Relaxed point defects in InAl3N4 (Cm)

Each is one defect in a periodic cell, named by the atoms that it adds and removes. Nearby atoms may have rearranged, and its site needn't be the most stable one. Unless it was free, the lattice is the bulk crystal's, which may come from another functional.

Mn in place of one In atom (Al27In8MnN36, charge -2, atomic moments summing to 3.9 μB), loosely relaxed in r2SCAN:
72
Lattice="0 -9.6072 0 9.1687 0 4.9334 -8.4925 -4.8036 4.9261" pbc="T T T"
Mn 0.016 -0.022 0.037
N 1.868 -6.406 1.009
N 1.872 -3.204 1.01
N -1.487 -9.604 1.457
N -1.511 -6.4 1.477
N -1.514 -3.203 1.475
Al -1.344 -11.19 2.459
Al 4.53 -9.605 2.477
Al -1.345 -8.021 2.46
Al 4.542 -6.41 2.479
Al -1.345 -4.801 2.475
Al 4.539 -3.195 2.48
Al 1.348 -9.607 2.826
Al -4.523 -11.211 2.857
Al -4.523 -8.006 2.857
Al 1.365 -6.409 2.859
Al -4.522 -4.803 2.861
Al 1.367 -3.199 2.861
N -5.499 -12.812 3.417
N 0.383 -11.214 3.426
N -5.503 -9.608 3.423
N 6.249 -9.61 3.416
N 0.382 -8.004 3.426
N -5.5 -6.405 3.417
N 6.28 -6.41 3.427
N 0.388 -4.804 3.424
N 6.276 -3.201 3.426
N -2.815 -11.205 3.607
N 3.055 -9.602 3.603
N -2.815 -8.002 3.605
N 3.073 -6.403 3.613
N -2.813 -4.797 3.61
N 3.074 -3.193 3.617
In -2.602 -12.802 4.933
In 3.279 -11.194 4.94
In -2.602 -9.602 4.927
In 3.282 -8.009 4.936
In -2.605 -6.403 4.928
In 3.289 -4.8 4.931
Al -5.762 -12.829 5.384
Al 0.154 -11.213 5.393
Al -5.744 -9.609 5.389
Al 6.081 -9.608 5.388
Al 0.154 -8.005 5.391
Al -5.758 -6.385 5.385
Al 6.047 -6.408 5.394
Al 0.156 -4.806 5.391
Al 6.045 -3.202 5.393
N -0.727 -9.609 5.943
N 5.163 -8.009 5.938
N -0.731 -6.406 5.939
N -6.641 -4.804 5.918
N 5.16 -4.806 5.941
N -0.727 -3.208 5.945
N 5.161 -1.602 5.939
N -4.13 -12.807 6.395
N 1.761 -11.214 6.423
N -4.123 -9.605 6.405
N 1.763 -7.999 6.416
N -4.127 -6.403 6.396
N 1.771 -4.802 6.391
Al 1.915 -12.833 7.439
Al 1.926 -9.606 7.422
Al 1.917 -6.383 7.431
Al -1.216 -12.837 7.812
Al -1.232 -9.606 7.797
Al -1.222 -6.385 7.804
N 0.469 -12.876 8.585
N 0.468 -9.599 8.568
N 0.463 -6.341 8.562
In 0.671 -11.252 9.849
In 0.674 -7.95 9.852

Mn in place of one In atom (Al27In8MnN36, charge -1, atomic moments summing to 4.5 μB), loosely relaxed in r2SCAN:
72
Lattice="0 -9.6072 0 9.1687 0 4.9334 -8.4925 -4.8036 4.9261" pbc="T T T"
Mn 0.018 -9.612 0.031
N 1.867 -6.404 1.01
N 1.867 -3.204 1.01
N 1.856 0 0.998
N -1.489 -9.606 1.458
N -1.513 -6.4 1.474
N -1.513 -3.204 1.474
Al -1.342 -11.19 2.461
Al 4.529 -9.606 2.48
Al -1.343 -8.021 2.46
Al 4.542 -6.408 2.48
Al -1.344 -4.802 2.476
Al 4.542 -3.196 2.48
Al 1.349 -9.607 2.83
Al -4.523 -11.21 2.86
Al -4.523 -8.005 2.86
Al 1.364 -6.409 2.861
Al -4.523 -4.804 2.864
Al 1.364 -3.198 2.862
N -5.497 -12.811 3.416
N 0.384 -11.212 3.428
N -5.501 -9.607 3.422
N 6.249 -9.609 3.415
N 0.383 -8.002 3.428
N -5.498 -6.404 3.416
N 6.277 -6.408 3.427
N 0.388 -4.804 3.423
N 6.276 -3.201 3.427
N -2.812 -11.208 3.612
N 3.059 -9.606 3.614
N -2.813 -8.002 3.611
N 3.075 -6.405 3.616
N -2.812 -4.801 3.613
N 3.075 -3.198 3.617
In -2.604 -12.807 4.929
In 3.28 -11.201 4.935
In -2.601 -9.604 4.922
In 3.28 -8.01 4.935
In -2.604 -6.404 4.927
In 3.288 -4.802 4.928
Al -5.761 -12.829 5.385
Al 0.153 -11.211 5.392
Al -5.744 -9.607 5.388
Al 6.08 -9.607 5.388
Al 0.153 -8.004 5.391
Al -5.76 -6.385 5.385
Al 6.044 -6.407 5.393
Al 0.154 -4.804 5.389
Al 6.044 -3.2 5.393
N 5.152 -11.207 5.938
N -0.736 -9.608 5.943
N 5.152 -8.008 5.938
N -0.738 -6.403 5.939
N 5.152 -4.804 5.939
N -0.737 -3.206 5.941
N -4.123 -12.807 6.393
N 1.768 -11.212 6.413
N -4.115 -9.605 6.398
N 1.768 -8.001 6.412
N -4.122 -6.404 6.393
N 1.775 -4.803 6.386
Al 1.919 -12.831 7.437
Al 1.928 -9.606 7.426
Al 1.919 -6.382 7.435
Al -1.221 -12.833 7.812
Al -1.232 -9.608 7.803
Al -1.222 -6.383 7.81
N 0.468 -12.871 8.572
N 0.471 -9.606 8.571
N 0.466 -6.344 8.567
In 0.672 -11.258 9.851
In 0.672 -7.953 9.851

Mn in place of one In atom (Al27In8MnN36, charge +1, atomic moments summing to 2.8 μB), loosely relaxed in r2SCAN:
72
Lattice="0 -9.6072 0 9.1687 0 4.9334 -8.4925 -4.8036 4.9261" pbc="T T T"
N 1.644 -9.604 0.95
N 1.854 -6.402 1.008
N 1.854 -3.204 1.008
N -1.341 -9.604 1.376
N -1.502 -6.404 1.464
N -1.502 -3.199 1.464
Al 4.514 -9.607 2.477
Al -1.309 -7.985 2.482
Al 4.535 -6.418 2.475
Al -1.334 -4.802 2.477
Al 4.534 -3.187 2.476
Al -1.309 -1.619 2.482
Al -4.512 -11.2 2.861
Al 1.301 -9.607 2.878
Al -4.512 -8.014 2.861
Al 1.368 -6.403 2.872
Al -4.502 -4.804 2.86
Al 1.368 -3.205 2.872
N -5.495 -12.815 3.417
N 0.382 -11.221 3.448
N -5.494 -9.607 3.427
N 6.241 -9.608 3.413
N 0.382 -7.994 3.448
N -5.496 -6.4 3.416
N 6.298 -6.426 3.423
N 0.391 -4.804 3.427
N 6.297 -3.183 3.423
N -2.791 -11.193 3.594
N 3.03 -9.607 3.596
N -2.792 -8.015 3.594
N 3.081 -6.414 3.62
N -2.797 -4.801 3.616
N 3.08 -3.191 3.621
In -2.609 -12.801 4.927
In 3.275 -11.199 4.94
In -2.595 -9.603 4.931
Mn 9.147 -9.607 4.929
In 3.277 -8.014 4.938
In -2.609 -6.408 4.927
In 3.302 -4.803 4.917
Al -5.782 -12.799 5.36
Al 0.148 -11.214 5.411
Al -5.737 -9.607 5.388
Al 6.06 -9.607 5.361
Al 0.149 -8.001 5.41
Al -5.782 -6.413 5.359
Al 6.047 -6.409 5.392
Al 0.155 -4.804 5.384
Al 6.046 -3.199 5.392
N 5.167 -11.192 5.938
N -0.731 -9.608 5.947
N 5.168 -8.023 5.938
N 5.162 -4.805 5.937
N -0.737 -12.817 5.963
N -0.737 -6.399 5.963
N -4.162 -12.826 6.374
N 1.762 -11.226 6.446
N -4.112 -9.605 6.404
N 1.764 -7.989 6.443
N -4.163 -6.386 6.375
N 1.781 -4.803 6.379
Al 1.945 -9.607 7.436
Al 1.959 -6.363 7.412
Al 1.96 -3.245 7.414
Al -1.253 -12.85 7.798
Al -1.242 -9.607 7.792
Al -1.253 -6.366 7.796
N 0.492 -13.009 8.64
N 0.469 -9.606 8.568
N 0.491 -6.207 8.635
In 0.672 -11.243 9.854
In 0.672 -7.969 9.854

Mn in place of one In atom (Al27In8MnN36, charge +3, atomic moments summing to 2.7 μB), loosely relaxed in r2SCAN:
72
Lattice="0 -9.6072 0 9.1687 0 4.9334 -8.4925 -4.8036 4.9261" pbc="T T T"
In 0.001 -6.395 0.019
In 0.001 -3.207 0.02
N 1.86 -6.399 1.009
N 1.86 -3.21 1.01
N -1.321 -9.608 1.273
N -1.51 -6.397 1.465
N -1.51 -3.211 1.465
Al 4.523 -9.606 2.458
Al -1.295 -7.97 2.462
Al 4.549 -6.416 2.475
Al -1.327 -4.805 2.487
Al 4.549 -3.192 2.477
Al -1.295 -1.641 2.463
Al -4.518 -11.194 2.848
Al -4.521 -8.021 2.849
Al 1.276 -9.61 2.869
Al 1.36 -6.4 2.865
Al -4.505 -4.803 2.862
Al 1.361 -3.213 2.865
N -5.484 -12.808 3.413
N 0.382 -11.22 3.435
N -5.49 -9.608 3.426
N 6.232 -9.606 3.405
N 0.382 -7.999 3.435
N -5.485 -6.406 3.413
N 6.295 -6.424 3.429
N 0.394 -4.806 3.44
N 6.295 -3.182 3.429
N -2.782 -11.185 3.572
N 3.02 -9.605 3.569
N -2.783 -8.025 3.572
N 3.081 -6.408 3.621
N -2.795 -4.804 3.628
N 3.081 -3.196 3.622
In -2.599 -12.794 4.935
In 3.267 -11.198 4.949
In -2.591 -9.607 4.936
In -2.599 -6.42 4.937
In 3.292 -4.803 4.948
In 3.266 -8.016 4.951
Al -5.767 -12.772 5.333
Al 6.031 -9.607 5.33
Al -5.768 -6.443 5.335
Al 0.147 -11.211 5.416
Al -5.728 -9.608 5.384
Al 0.146 -8.003 5.416
Al 6.041 -6.403 5.389
Al 0.153 -4.804 5.399
Al 6.041 -3.202 5.39
N -6.885 -4.803 5.788
N 5.161 -11.186 5.927
N -0.733 -9.606 5.946
N 5.162 -8.024 5.927
N 5.154 -4.801 5.942
N -0.73 -12.812 5.986
N -0.73 -6.401 5.988
N -4.166 -12.822 6.368
N -4.106 -9.606 6.403
N -4.166 -6.391 6.371
N 1.772 -4.802 6.409
N 1.761 -11.229 6.453
N 1.761 -7.982 6.453
Al 1.949 -9.607 7.442
Al 1.978 -6.365 7.429
Al 1.979 -3.239 7.427
Al -1.276 -12.844 7.809
Al -1.25 -9.606 7.79
Al -1.277 -6.369 7.81
N 0.463 -9.605 8.558
N 0.5 -13.02 8.726
N 0.498 -6.189 8.729
Mn 0.661 -4.8 9.845

Cr in place of one Al atom (Al26CrIn9N36, charge +3), relaxed in r2SCAN:
72
Lattice="0 -9.6072 0 9.1687 0 4.9334 -8.4925 -4.8036 4.9261" pbc="T T T"
In 0.007 -6.404 0.005
In 0.005 -3.208 0.006
N 1.851 -9.611 1.007
N -1.519 -9.609 1.477
N -1.501 -6.409 1.478
N -1.502 -3.201 1.479
Al -1.346 -11.215 2.484
Cr 4.557 -9.611 2.473
Al -1.346 -8.003 2.482
Al 4.56 -6.363 2.524
Al -1.333 -4.805 2.473
Al 4.561 -3.25 2.526
Al 1.295 -9.611 2.822
Al -4.539 -11.211 2.885
Al -4.539 -8.012 2.885
Al 1.361 -6.409 2.858
Al -4.534 -4.807 2.854
Al 1.36 -3.205 2.859
N -5.509 -12.818 3.428
N 0.403 -11.202 3.425
N -5.503 -9.612 3.425
N 6.131 -9.609 3.36
N 0.403 -8.019 3.425
N -5.507 -6.405 3.429
N 6.267 -6.405 3.426
N 0.395 -4.807 3.424
N 6.268 -3.21 3.426
N 3.191 -9.612 3.523
N -2.824 -11.208 3.623
N -2.825 -8.01 3.622
N 3.077 -6.427 3.606
N -2.823 -4.805 3.607
N 3.078 -3.182 3.606
In -2.585 -9.609 4.932
In 9.141 -9.607 4.924
In -2.558 -6.402 4.878
In 3.278 -4.805 4.929
In -2.557 -3.207 4.88
In 3.291 -7.964 4.969
In 3.292 -1.647 4.973
Al -5.801 -12.823 5.343
Al -5.803 -6.399 5.342
Al 0.158 -11.198 5.384
Al -5.731 -9.611 5.378
Al 0.159 -8.024 5.383
Al 6.05 -6.399 5.408
Al 0.165 -4.807 5.382
Al 6.05 -3.215 5.407
Al 6.007 -9.61 5.497
N -6.601 -11.223 5.937
N 5.146 -11.215 5.95
N -0.731 -9.61 5.943
N -6.602 -7.999 5.937
N -0.74 -6.414 5.93
N 5.144 -4.807 5.937
N -0.741 -3.203 5.931
N 5.144 -8.007 5.95
N 1.774 -11.203 6.395
N -4.11 -9.609 6.399
N 1.775 -8.017 6.394
N 1.773 -4.806 6.397
N -4.104 -12.913 6.454
N -4.104 -6.306 6.456
Al 1.926 -12.817 7.411
Al 1.941 -9.61 7.425
Al 1.928 -6.403 7.41
Al -1.222 -12.733 7.756
Al -1.222 -9.611 7.791
Al -1.217 -6.492 7.755
N 0.446 -12.812 8.539
N 0.448 -6.405 8.541
N 0.473 -9.609 8.552

Cr in place of one Al atom (Al26CrIn9N36, charge +1, atomic moments summing to 1.8 μB), relaxed in r2SCAN:
72
Lattice="0 -9.6072 0 9.1687 0 4.9334 -8.4925 -4.8036 4.9261" pbc="T T T"
N 1.871 -9.609 1.023
N 1.868 -6.403 1.007
N 1.869 -3.208 1.007
N -1.501 -9.607 1.467
N -1.508 -6.404 1.467
N -1.509 -3.202 1.466
Al 4.55 0 2.449
Al -1.375 -11.212 2.461
Al -1.375 -8.001 2.461
Al 4.551 -6.401 2.484
Al -1.348 -4.803 2.477
Al 4.551 -3.205 2.483
Al -4.527 -11.207 2.864
Cr 1.327 -9.609 2.857
Al -4.527 -8.01 2.864
Al 1.385 -6.383 2.852
Al -4.519 -4.805 2.865
Al 1.386 -3.228 2.852
N -5.503 -12.814 3.43
N 0.393 -11.206 3.418
N -5.5 -9.609 3.423
N 6.254 -9.608 3.424
N 0.392 -8.012 3.418
N -5.504 -6.404 3.428
N 6.273 -6.406 3.426
N 0.389 -4.806 3.422
N 6.274 -3.204 3.426
N -2.816 -11.207 3.611
N 3.022 -9.607 3.578
N -2.815 -8.007 3.611
N 3.08 -6.407 3.616
N -2.81 -4.803 3.612
N 3.081 -3.2 3.615
In -2.604 -9.607 4.926
In 3.284 -7.994 4.936
In -2.595 -6.404 4.92
In 3.291 -4.803 4.933
In -2.596 -3.201 4.92
In 3.282 -1.612 4.936
Al -5.717 -12.783 5.383
Al 0.153 -11.207 5.43
Al -5.728 -9.609 5.382
Al 6.039 -9.608 5.388
Al 0.152 -8.01 5.43
Al -5.717 -6.434 5.382
Al 6.04 -6.402 5.387
Al 0.16 -4.805 5.393
Al 6.039 -3.207 5.386
N 5.146 -11.205 5.936
N -0.739 -9.608 5.941
N 5.148 -8.012 5.936
N -0.734 -6.406 5.937
N 5.152 -4.805 5.943
N -0.734 -3.203 5.936
N -4.11 -12.806 6.396
N 1.78 -11.206 6.406
N -4.113 -9.607 6.399
N 1.779 -8.009 6.405
N -4.11 -6.408 6.395
N 1.778 -4.803 6.401
Al 1.939 -12.814 7.415
Al 1.943 -9.607 7.422
Al 1.939 -6.401 7.414
Al -1.247 -12.807 7.793
Al -1.243 -9.608 7.799
Al -1.246 -6.408 7.793
N 0.466 -12.809 8.541
N 0.468 -9.606 8.54
N 0.467 -6.405 8.542
In 0.671 -4.803 9.841
In 0.679 -11.204 9.852
In 0.679 -8.008 9.853

Cr in place of one Al atom (Al26CrIn9N36, charge -1, atomic moments summing to 3.2 μB), relaxed in r2SCAN:
72
Lattice="0 -9.6072 0 9.1687 0 4.9334 -8.4925 -4.8036 4.9261" pbc="T T T"
In 0.003 -6.393 0.025
In 0.003 -3.212 0.026
N -1.51 -9.606 1.464
N -1.544 -6.418 1.452
N -1.545 -3.189 1.453
Al -1.36 -4.804 2.441
Al -1.35 -11.207 2.474
Al 4.554 -9.607 2.485
Al -1.35 -8.006 2.475
Al 4.541 -6.399 2.488
Al 4.541 -3.207 2.487
Al 1.355 -6.396 2.836
Al 1.355 -3.213 2.838
Al -4.516 -11.206 2.868
Al 1.368 -9.609 2.852
Al -4.517 -8.01 2.868
Al -4.534 -4.805 2.867
N 0.376 -4.805 3.189
N -5.482 -12.797 3.439
N 0.388 -11.205 3.408
N -5.496 -9.609 3.422
N 6.28 -9.608 3.432
N 0.39 -8.013 3.407
N -5.483 -6.42 3.437
N 6.256 -6.395 3.442
N 6.256 -3.215 3.443
N -2.81 -11.202 3.612
N 3.076 -9.607 3.611
N -2.811 -8.011 3.611
N 3.062 -6.396 3.613
N -2.813 -4.803 3.609
N 3.064 -3.209 3.612
In -2.579 -9.605 4.932
In 3.279 -8.001 4.924
In -2.569 -6.405 4.931
In -2.571 -3.202 4.931
In 3.279 -1.604 4.924
In 3.223 -4.802 4.957
Al -5.713 -12.812 5.386
Al 0.164 -11.194 5.394
Al -5.723 -9.608 5.382
Al 6.039 -9.608 5.389
Al 0.162 -8.022 5.393
Al -5.713 -6.404 5.384
Al 6.014 -6.404 5.387
Cr 0.188 -4.796 5.365
Al 6.014 -3.206 5.387
N -6.6 -11.219 5.913
N 5.14 -11.204 5.94
N -0.723 -9.608 5.944
N -6.6 -7.997 5.913
N 5.14 -8.014 5.94
N -6.612 -4.804 5.928
N 5.124 -4.806 5.942
N -0.77 -12.672 5.988
N -0.771 -6.544 5.988
N -4.103 -12.809 6.405
N 1.789 -11.201 6.412
N -4.107 -9.607 6.395
N 1.787 -8.012 6.411
N -4.104 -6.404 6.403
N 1.849 -4.802 6.547
Al 1.944 -12.79 7.45
Al 1.941 -9.606 7.421
Al 1.941 -6.423 7.449
Al -1.235 -12.79 7.802
Al -1.239 -9.608 7.796
Al -1.235 -6.427 7.801
N 0.468 -12.79 8.571
N 0.471 -9.606 8.552
N 0.466 -6.423 8.572
In 0.686 -4.803 9.852

Cr in place of one Al atom (Al26CrIn9N36, charge -3, atomic moments summing to 3.2 μB), loosely relaxed in r2SCAN:
72
Lattice="0 -9.6072 0 9.1687 0 4.9334 -8.4925 -4.8036 4.9261" pbc="T T T"
In 0.004 -6.391 0.044
In 0.003 -3.209 0.044
N -1.574 -6.426 1.444
N -1.575 -3.18 1.444
N -1.527 -9.606 1.465
Al -1.392 -4.804 2.415
Al -1.358 -11.209 2.469
Al 4.548 -9.608 2.487
Al -1.357 -8.005 2.469
Al 4.56 -6.405 2.474
Al 4.558 -3.201 2.475
Al -4.584 -4.805 2.84
Al -4.515 -11.205 2.877
Al 1.36 -9.609 2.854
Al -4.514 -8.013 2.877
Al 1.359 -6.389 2.861
Al 1.358 -3.222 2.859
N 0.359 -4.806 3.072
N 0.379 -11.204 3.4
N -5.494 -9.609 3.431
N 6.268 -9.609 3.448
N 0.379 -8.017 3.401
N 6.259 -6.393 3.444
N 6.258 -3.219 3.444
N -5.476 -12.779 3.464
N -5.476 -6.44 3.461
N -2.81 -11.198 3.614
N 3.066 -9.604 3.612
N -2.809 -8.007 3.613
N 3.091 -6.408 3.587
N -2.853 -4.798 3.573
N 3.088 -3.192 3.587
In -2.553 -9.603 4.935
In 3.26 -7.991 4.929
In -2.557 -6.375 4.921
In -8.484 -4.8 4.921
In 3.168 -4.799 4.937
In -2.56 -3.222 4.922
In 3.26 -1.61 4.929
Cr 0.364 -4.806 5.236
Al -5.706 -12.81 5.397
Al 0.163 -11.239 5.403
Al -5.721 -9.609 5.393
Al 6.025 -9.61 5.395
Al 0.163 -7.981 5.403
Al -5.706 -6.408 5.395
Al 5.992 -6.401 5.38
Al 5.99 -3.211 5.381
N -6.589 -11.223 5.924
N 5.13 -11.206 5.946
N -0.692 -9.611 5.944
N -6.589 -7.996 5.922
N 5.131 -8.016 5.946
N -6.602 -4.807 5.932
N 5.104 -4.808 5.919
N -0.799 -12.689 6.006
N -0.799 -6.533 6.007
N -4.1 -12.816 6.406
N 1.784 -11.202 6.434
N -4.095 -9.606 6.391
N 1.784 -8.012 6.433
N -4.1 -6.397 6.404
N 1.961 -4.803 6.648
Al 1.939 -9.608 7.428
Al 1.948 -12.788 7.469
Al 1.946 -6.427 7.469
Al -1.24 -12.795 7.796
Al -1.228 -9.608 7.792
Al -1.241 -6.423 7.797
N 0.458 -12.781 8.576
N 0.471 -9.603 8.562
N 0.456 -6.425 8.577

Cr in place of one Al atom (Al26CrIn9N36, charge -2, atomic moments summing to 3.8 μB), relaxed in r2SCAN:
72
Lattice="0 -9.6072 0 9.1687 0 4.9334 -8.4925 -4.8036 4.9261" pbc="T T T"
In 0.004 -6.394 0.042
In 0.004 -3.212 0.041
N -1.566 -6.427 1.441
N -1.566 -3.179 1.441
N -1.517 -9.606 1.461
Al -1.39 -4.803 2.419
Al -1.355 -11.208 2.472
Al 4.55 -9.606 2.489
Al -1.355 -8.005 2.472
Al 4.559 -6.404 2.477
Al 4.559 -3.201 2.476
Al -4.583 -4.805 2.843
Al -4.516 -11.204 2.879
Al 1.361 -9.608 2.857
Al -4.516 -8.012 2.879
Al 1.357 -6.387 2.862
Al 1.357 -3.221 2.862
N 0.361 -4.804 3.072
N 0.381 -11.201 3.401
N -5.496 -9.608 3.431
N 6.269 -9.609 3.449
N 0.381 -8.017 3.401
N 6.259 -6.392 3.445
N 6.258 -3.218 3.444
N -5.476 -12.779 3.462
N -5.476 -6.438 3.461
N -2.808 -11.201 3.615
N 3.07 -9.606 3.618
N -2.809 -8.011 3.614
N 3.089 -6.409 3.591
N -2.85 -4.802 3.579
N 3.088 -3.197 3.591
In -2.554 -9.605 4.934
In 3.262 -7.991 4.928
In -2.56 -6.38 4.922
In 3.176 -4.802 4.938
In -2.56 -3.225 4.923
In 3.263 -1.615 4.928
Cr 0.351 -4.807 5.234
Al -5.709 -12.808 5.394
Al 0.161 -11.237 5.403
Al -5.724 -9.607 5.392
Al 6.028 -9.608 5.394
Al 0.16 -7.981 5.403
Al -5.709 -6.407 5.394
Al 5.995 -6.399 5.381
Al 5.995 -3.209 5.38
N -6.598 -11.222 5.922
N 5.127 -11.204 5.946
N -0.698 -9.609 5.944
N -6.597 -7.993 5.922
N 5.127 -8.014 5.945
N -6.613 -4.804 5.931
N 5.107 -4.805 5.923
N -0.805 -12.684 6.007
N -0.806 -6.534 6.007
N -4.102 -12.816 6.403
N 1.788 -11.201 6.427
N -4.095 -9.606 6.387
N 1.787 -8.013 6.427
N -4.102 -6.397 6.402
N 1.963 -4.803 6.636
Al 1.939 -9.607 7.428
Al 1.95 -12.788 7.466
Al 1.949 -6.426 7.466
Al -1.242 -12.794 7.798
Al -1.23 -9.608 7.795
Al -1.242 -6.423 7.799
N 0.461 -12.784 8.578
N 0.473 -9.607 8.565
N 0.461 -6.429 8.578
In 0.686 -4.803 9.848

Cr in place of one Al atom (Al26CrIn9N36, atomic moments summing to 2.6 μB), loosely relaxed in r2SCAN:
72
Lattice="0 -9.6072 0 9.1687 0 4.9334 -8.4925 -4.8036 4.9261" pbc="T T T"
N 1.871 -6.412 1.014
N 1.871 -3.199 1.013
N -1.482 -9.607 1.475
N -1.514 -6.405 1.468
N -1.515 -3.201 1.469
Al -1.36 -11.216 2.489
Al -1.361 -7.998 2.49
Al 4.548 -6.406 2.484
Al -1.349 -4.803 2.478
Al 4.548 -3.201 2.484
Cr 1.315 -9.608 2.818
Al -4.531 -11.203 2.852
Al -4.531 -8.015 2.852
Al 1.361 -6.401 2.872
Al -4.523 -4.806 2.858
Al 1.362 -3.208 2.871
N -5.496 -12.802 3.399
N -5.509 -9.609 3.425
N 6.266 -9.608 3.43
N -5.496 -6.417 3.398
N 6.272 -6.406 3.434
N 0.379 -4.805 3.428
N 6.273 -3.204 3.433
N 0.327 -11.266 3.479
N 0.326 -7.951 3.48
N -2.83 -11.202 3.608
N 3.076 -9.606 3.561
N -2.83 -8.011 3.609
N 3.075 -6.408 3.615
N -2.814 -4.804 3.611
N 3.075 -3.199 3.614
In -8.487 -11.209 4.927
In 3.273 -11.195 4.916
In -2.606 -9.606 4.928
In -8.488 -8.003 4.927
In 3.274 -8.019 4.917
In -2.58 -6.41 4.915
In -8.451 -4.803 4.924
In 3.285 -4.802 4.927
In -2.582 -3.196 4.915
Al -5.697 -12.792 5.362
Al 0.141 -11.211 5.413
Al -5.735 -9.609 5.394
Al 6.052 -9.609 5.389
Al 0.14 -8.005 5.413
Al -5.697 -6.426 5.361
Al 6.036 -6.407 5.39
Al 0.153 -4.804 5.399
Al 6.035 -3.203 5.39
N -6.532 -4.806 5.846
N 5.146 -11.202 5.931
N 5.147 -8.016 5.931
N 5.149 -4.805 5.938
N -0.739 -12.819 5.959
N -0.749 -9.608 5.954
N -0.739 -6.398 5.96
N -4.091 -12.798 6.387
N 1.773 -11.203 6.402
N -4.115 -9.607 6.404
N 1.772 -8.011 6.402
N -4.091 -6.416 6.386
N 1.776 -4.803 6.4
Al 1.937 -12.809 7.41
Al 1.934 -9.607 7.418
Al 1.937 -6.405 7.409
Al -3.934 -4.804 7.372
Al -1.244 -12.814 7.805
Al -1.245 -9.608 7.804
Al -1.243 -6.401 7.805
N 0.471 -12.811 8.547
N 0.467 -9.606 8.549
N 0.472 -6.402 8.548

Cr in place of one Al atom (Al26CrIn9N36, charge +2, atomic moments summing to 0.9 μB), relaxed in r2SCAN:
72
Lattice="0 -9.6072 0 9.1687 0 4.9334 -8.4925 -4.8036 4.9261" pbc="T T T"
N 1.87 -6.405 1.019
N 1.871 -3.204 1.02
N 1.878 -0.002 1.013
N -1.494 -9.606 1.475
N -1.499 -6.402 1.477
N -1.498 -3.205 1.477
Al -1.337 -11.206 2.48
Al 4.538 -9.606 2.495
Al -1.337 -8.007 2.479
Al 4.55 -6.398 2.485
Al -1.388 -4.804 2.464
Al 4.55 -3.207 2.485
Al -4.516 -11.206 2.865
Al 1.375 -9.609 2.862
Al -4.516 -8.011 2.864
Al 1.396 -6.451 2.864
Al -4.527 -4.804 2.862
Al 1.396 -3.159 2.865
N -5.511 -12.816 3.414
N 0.392 -11.21 3.427
N -5.491 -9.608 3.428
N 6.269 -9.608 3.436
N 0.392 -8.008 3.425
N -5.51 -6.401 3.414
N 6.283 -6.408 3.421
N 6.284 -3.202 3.421
N 0.368 -4.804 3.497
N -2.797 -11.212 3.622
N 3.074 -9.607 3.621
N -2.798 -8.001 3.622
N 3.084 -6.409 3.623
N -2.819 -4.803 3.622
N 3.085 -3.198 3.624
In -2.64 -12.807 4.918
In -8.485 -11.202 4.926
In -2.605 -9.606 4.933
In -8.484 -8.012 4.927
In 3.315 -8.012 4.934
In -2.64 -6.406 4.918
In -8.477 -4.801 4.932
In 3.311 -4.804 4.906
In 3.316 -1.594 4.934
Al -5.736 -12.812 5.392
Al 0.205 -11.17 5.362
Al -5.725 -9.608 5.393
Al 6.051 -9.608 5.416
Al 0.205 -8.048 5.359
Al -5.735 -6.404 5.391
Al 6.046 -6.409 5.398
Cr 0.145 -4.806 5.379
Al 6.047 -3.2 5.399
N -0.729 -9.608 5.935
N -0.672 -6.333 5.913
N 5.145 -4.805 5.945
N -0.673 -3.274 5.911
N 5.168 -11.21 5.952
N 5.168 -8.007 5.952
N -4.102 -12.809 6.407
N 1.784 -11.205 6.395
N -4.108 -9.606 6.405
N 1.783 -8.009 6.394
N -4.101 -6.403 6.407
N 1.695 -4.804 6.358
Al 1.933 -12.765 7.434
Al 1.952 -9.607 7.423
Al 1.934 -6.45 7.434
Al -1.225 -9.608 7.797
Al -1.26 -12.821 7.856
Al -1.261 -6.394 7.86
N 0.461 -12.81 8.538
N 0.481 -9.607 8.543
N 0.463 -6.403 8.538
